Relaxed structures: Pca21 HfO2(110) on I-42d SiO2(100)

1 cell of HfO2(110) on 1 of SiO2(100), with [001] along [010]; the film is strained by +0.8% and −3.0% in the plane and +0.9% along its normal. The learned potential PET-MAD placed the film on the substrate, for up to three pairs of terminations. DFT then relaxed up to 6 Å on each side of the interface, with the rest of the substrate held and the rest of the film rigid, and the same atoms of each slab alone.

The interface (20 Hf, 72 O and 16 Si atoms), relaxed in r2SCAN+rVV10:
108
Lattice="4.8856 0 0 0 7.2981 0 0 0 51.2" pbc="T T F"
O 4.088 0.757 6.678
O 1.067 2.741 7.353
Si 4.718 1.635 7.737
Si 2.17 3.279 8.316
O 3.626 2.753 8.466
O 0.542 1.015 9.114
O 1.863 4.591 9.136
O 3.744 6.358 9.793
Si 0.041 0.046 10.3
Si 2.49 5.525 10.346
O 1.292 6.47 10.836
O 4.358 0.913 11.541
O 2.968 4.554 11.534
O 1.221 2.737 12.24
Si 0 1.825 12.767
Si 2.443 3.649 12.767
O 3.664 2.737 13.294
O 0.527 0.912 13.988
O 1.916 4.561 13.988
O 3.664 6.386 14.683
Si 0 0 15.21
Si 2.443 5.474 15.21
O 1.221 6.386 15.737
O 4.359 0.912 16.431
O 2.97 4.561 16.431
O 1.221 2.737 17.125
Si 0 1.825 17.653
Si 2.443 3.649 17.653
O 3.664 2.737 18.18
O 0.527 0.912 18.874
O 1.916 4.561 18.874
O 3.664 6.386 19.568
Si 0 0 20.095
Si 2.443 5.474 20.095
O 1.224 6.385 20.62
O 2.976 4.539 21.291
O 4.372 0.867 21.357
O 1.154 2.761 21.968
Si 2.398 3.639 22.495
Si 4.851 1.838 22.555
O 3.589 2.708 23.041
O 1.884 4.572 23.702
O 0.511 1.07 23.87
O 3.738 6.404 24.173
Si 2.537 5.522 24.825
Si 0.004 7.263 24.938
O 1.321 6.433 25.396
O 3.198 4.693 26.033
O 4.244 0.532 26.311
O 2.1 2.6 27.743
Hf 3.326 4.346 27.933
Hf 3.337 1.011 27.974
O 4.482 2.66 28.12
O 2.585 6.356 28.308
O 0.191 4.906 28.864
Hf 0.995 2.726 29.499
O 4.675 0.648 29.642
Hf 1.145 6.402 29.732
O 2.225 1.115 29.945
O 2.53 4.105 29.915
O 0.256 3.265 31.337
O 2.293 6.236 31.398
O 4.719 6.042 31.499
Hf 3.509 0.64 31.574
Hf 3.45 4.391 31.73
O 2.806 2.446 32.259
O 0.404 0.94 32.627
Hf 1.024 6.277 33.194
Hf 1.025 2.753 33.323
O 2.837 0.019 33.54
O 2.249 4.585 33.468
O 4.693 4.478 33.577
O 2.249 2.402 34.997
O 0.395 6.861 35.032
O 4.692 2.295 35.105
Hf 3.467 4.129 35.252
Hf 3.468 0.601 35.378
O 2.838 5.942 35.915
O 0.394 4.44 36.306
Hf 1.024 2.48 36.842
Hf 1.025 6.254 36.971
O 2.249 0.788 37.117
O 4.693 0.681 37.225
O 2.837 3.52 37.188
O 2.249 5.903 38.646
O 0.395 3.063 38.681
O 4.692 5.796 38.753
Hf 3.467 0.332 38.901
Hf 3.468 4.102 39.026
O 2.838 2.145 39.563
O 0.387 0.638 39.959
Hf 1.046 5.952 40.444
Hf 1.008 2.478 40.591
O 2.252 4.279 40.764
O 4.692 4.198 40.906
O 2.825 7.032 40.851
O 2.216 2.095 42.279
O 0.348 6.526 42.286
O 4.686 2.047 42.381
Hf 3.466 0.358 42.718
Hf 3.452 3.824 42.707
O 2.8 5.671 43.199
O 0.267 4.171 43.932
Hf 1.083 2.143 44.039
Hf 0.995 6.108 44.067
O 2.221 0.467 44.316
O 4.72 0.408 44.508
O 2.691 3.198 44.479

The strained slab of Pca21 HfO2(110) alone (20 Hf and 40 O atoms), relaxed in r2SCAN+rVV10:
60
Lattice="4.8856 0 0 0 7.2981 0 0 0 30.24" pbc="T T F"
O 2.284 2.698 6.727
O 0.263 7.192 6.755
O 4.672 2.615 6.936
Hf 3.534 0.944 7.191
Hf 3.453 4.286 7.164
O 2.725 6.215 7.335
O 0.365 4.716 8.036
Hf 1.034 2.731 8.52
Hf 1.015 6.561 8.534
O 2.252 1.049 8.854
O 2.806 3.858 8.947
O 4.669 0.984 8.959
O 2.253 6.189 10.327
O 0.395 3.36 10.385
O 4.699 6.102 10.474
Hf 3.454 0.613 10.641
Hf 3.49 4.431 10.785
O 2.845 2.448 11.284
O 0.402 0.939 11.681
Hf 1.027 6.279 12.204
Hf 1.028 2.755 12.333
O 2.252 4.587 12.478
O 2.84 0.021 12.55
O 4.695 4.48 12.587
O 2.252 2.404 14.007
O 0.398 6.863 14.042
O 4.695 2.297 14.115
Hf 3.47 4.131 14.262
Hf 3.471 0.603 14.388
O 2.841 5.944 14.925
O 0.397 4.442 15.316
Hf 1.027 2.482 15.852
Hf 1.028 6.256 15.981
O 2.252 0.789 16.127
O 4.695 0.683 16.235
O 2.84 3.522 16.198
O 0.398 3.065 17.691
O 2.252 5.905 17.656
O 4.695 5.798 17.763
Hf 3.47 0.334 17.911
Hf 3.471 4.104 18.036
O 2.841 2.147 18.573
O 0.39 0.64 18.969
Hf 1.049 5.954 19.453
Hf 1.01 2.48 19.601
O 2.255 4.281 19.774
O 4.695 4.2 19.915
O 2.828 7.033 19.861
O 2.219 2.096 21.289
O 0.351 6.528 21.296
O 4.689 2.049 21.391
Hf 3.469 0.36 21.727
Hf 3.455 3.826 21.717
O 2.802 5.673 22.209
O 0.27 4.173 22.942
Hf 1.085 2.145 23.049
Hf 0.997 6.11 23.077
O 2.224 0.469 23.326
O 4.722 0.41 23.518
O 2.693 3.2 23.489

The interface (20 Hf, 72 O and 16 Si atoms), relaxed in r2SCAN+rVV10:
108
Lattice="4.8856 0 0 0 7.2981 0 0 0 51.84" pbc="T T F"
O 4.088 0.757 6.671
O 1.067 2.741 7.346
Si 4.718 1.635 7.73
Si 2.17 3.279 8.309
O 3.626 2.753 8.459
O 0.542 1.015 9.107
O 1.863 4.591 9.129
O 3.744 6.358 9.786
Si 0.041 0.046 10.293
Si 2.49 5.525 10.338
O 1.292 6.47 10.829
O 4.358 0.913 11.534
O 2.968 4.554 11.527
O 1.221 2.737 12.233
Si 0 1.825 12.76
Si 2.443 3.649 12.76
O 3.664 2.737 13.287
O 0.527 0.912 13.981
O 1.916 4.561 13.981
O 3.664 6.386 14.675
Si 0 0 15.203
Si 2.443 5.474 15.203
O 1.221 6.386 15.73
O 4.359 0.912 16.424
O 2.97 4.561 16.424
O 1.221 2.737 17.118
Si 0 1.825 17.645
Si 2.443 3.649 17.645
O 3.664 2.737 18.173
O 0.527 0.912 18.867
O 1.916 4.561 18.867
O 3.664 6.386 19.561
Si 0 0 20.088
Si 2.443 5.474 20.088
O 1.223 6.385 20.613
O 4.367 0.873 21.344
O 2.973 4.548 21.293
O 1.219 2.703 21.961
Si 4.883 1.823 22.543
Si 2.43 3.625 22.495
O 3.655 2.737 23.035
O 1.879 4.519 23.715
O 0.509 1.018 23.849
O 3.629 6.436 24.196
Si 2.467 5.504 24.847
Si 4.825 7.258 24.93
O 1.2 6.354 25.395
O 3.15 4.707 26.069
O 4.211 0.607 26.282
O 2.119 2.607 27.907
Hf 3.356 1.007 27.976
Hf 3.295 4.304 27.962
O 4.551 2.758 28.167
O 2.369 6.497 28.208
O 4.558 0.414 29.515
O 4.642 4.896 29.589
Hf 0.988 2.799 29.713
O 2.193 4.458 29.67
Hf 1.2 6.386 29.862
O 2.061 1.089 30.158
O 4.23 2.606 30.941
Hf 3.54 4.517 31.405
Hf 3.619 0.764 31.526
O 2.368 6.27 31.616
O 1.761 3.429 31.76
O 4.816 6.364 31.759
O 2.361 1.111 33.193
O 4.215 3.95 33.228
O 4.803 1.217 33.301
Hf 1.142 6.682 33.448
Hf 1.142 2.911 33.574
O 1.772 4.868 34.111
O 4.215 6.37 34.502
Hf 3.586 1.032 35.038
Hf 3.584 4.557 35.166
O 2.361 2.725 35.312
O 4.803 2.832 35.421
O 1.772 7.29 35.384
O 2.361 4.908 36.841
O 4.215 0.449 36.876
O 4.803 5.014 36.949
Hf 1.142 3.181 37.096
Hf 1.142 6.708 37.222
O 1.772 1.367 37.759
O 4.215 2.869 38.15
Hf 3.586 4.829 38.686
Hf 3.584 1.056 38.815
O 1.772 3.79 39.032
O 2.361 6.522 38.961
O 4.803 6.629 39.069
O 2.361 1.395 40.497
O 4.204 4.242 40.544
O 4.811 1.52 40.59
Hf 1.13 6.958 40.716
Hf 1.122 3.242 40.852
O 1.742 5.182 41.461
O 4.169 6.657 41.748
Hf 3.593 1.306 42.327
O 2.374 3.042 42.609
Hf 3.593 4.912 42.615
O 1.688 0.35 42.664
O 4.785 3.087 42.763
O 4.096 0.581 44.113
Hf 1.216 3.538 44.232
O 2.386 5.195 44.264
O 4.878 5.217 44.258
Hf 1.001 7.17 44.402
O 1.41 1.758 45.154

The strained slab of Pca21 HfO2(110) alone (20 Hf and 40 O atoms), relaxed in r2SCAN+rVV10:
60
Lattice="4.8856 0 0 0 7.2981 0 0 0 32" pbc="T T F"
O 3.842 5.974 6.997
Hf 3.45 0.566 7.737
O 2.423 2.506 7.904
O 4.815 2.527 7.878
Hf 3.645 4.191 7.908
O 1.645 7.173 8.038
O 2.332 4.645 9.374
O 4.109 0.069 9.48
Hf 1.143 2.809 9.528
O 4.807 4.686 9.526
Hf 1.138 6.421 9.803
O 1.694 1.066 10.412
O 4.148 2.549 10.663
Hf 3.555 4.494 11.28
Hf 3.557 0.77 11.418
O 2.353 6.207 11.548
O 1.735 3.496 11.592
O 4.787 6.329 11.646
O 2.344 1.103 13.065
O 4.199 3.942 13.1
O 4.787 1.21 13.172
Hf 1.126 6.674 13.32
Hf 1.125 2.904 13.446
O 1.755 4.861 13.982
O 4.199 6.363 14.374
Hf 3.569 1.025 14.909
Hf 3.568 4.549 15.038
O 2.345 2.717 15.184
O 4.787 2.824 15.292
O 1.756 7.283 15.256
O 4.199 0.441 16.748
O 2.344 4.9 16.713
O 4.787 5.007 16.821
Hf 1.126 3.173 16.968
Hf 1.125 6.701 17.094
O 1.755 1.36 17.63
O 4.199 2.862 18.022
Hf 3.569 4.822 18.558
Hf 3.568 1.048 18.686
O 2.345 6.514 18.832
O 1.756 3.782 18.904
O 4.787 6.621 18.941
O 2.345 1.387 20.368
O 4.188 4.234 20.416
O 4.794 1.512 20.461
Hf 1.114 6.951 20.587
Hf 1.106 3.234 20.724
O 1.725 5.174 21.333
O 4.153 6.65 21.62
Hf 3.577 1.298 22.199
O 1.672 0.342 22.536
O 2.358 3.034 22.481
Hf 3.576 4.905 22.487
O 4.769 3.079 22.635
O 4.08 0.573 23.984
Hf 1.2 3.53 24.104
O 2.37 5.187 24.136
O 4.861 5.21 24.13
Hf 0.985 7.163 24.274
O 1.394 1.75 25.026
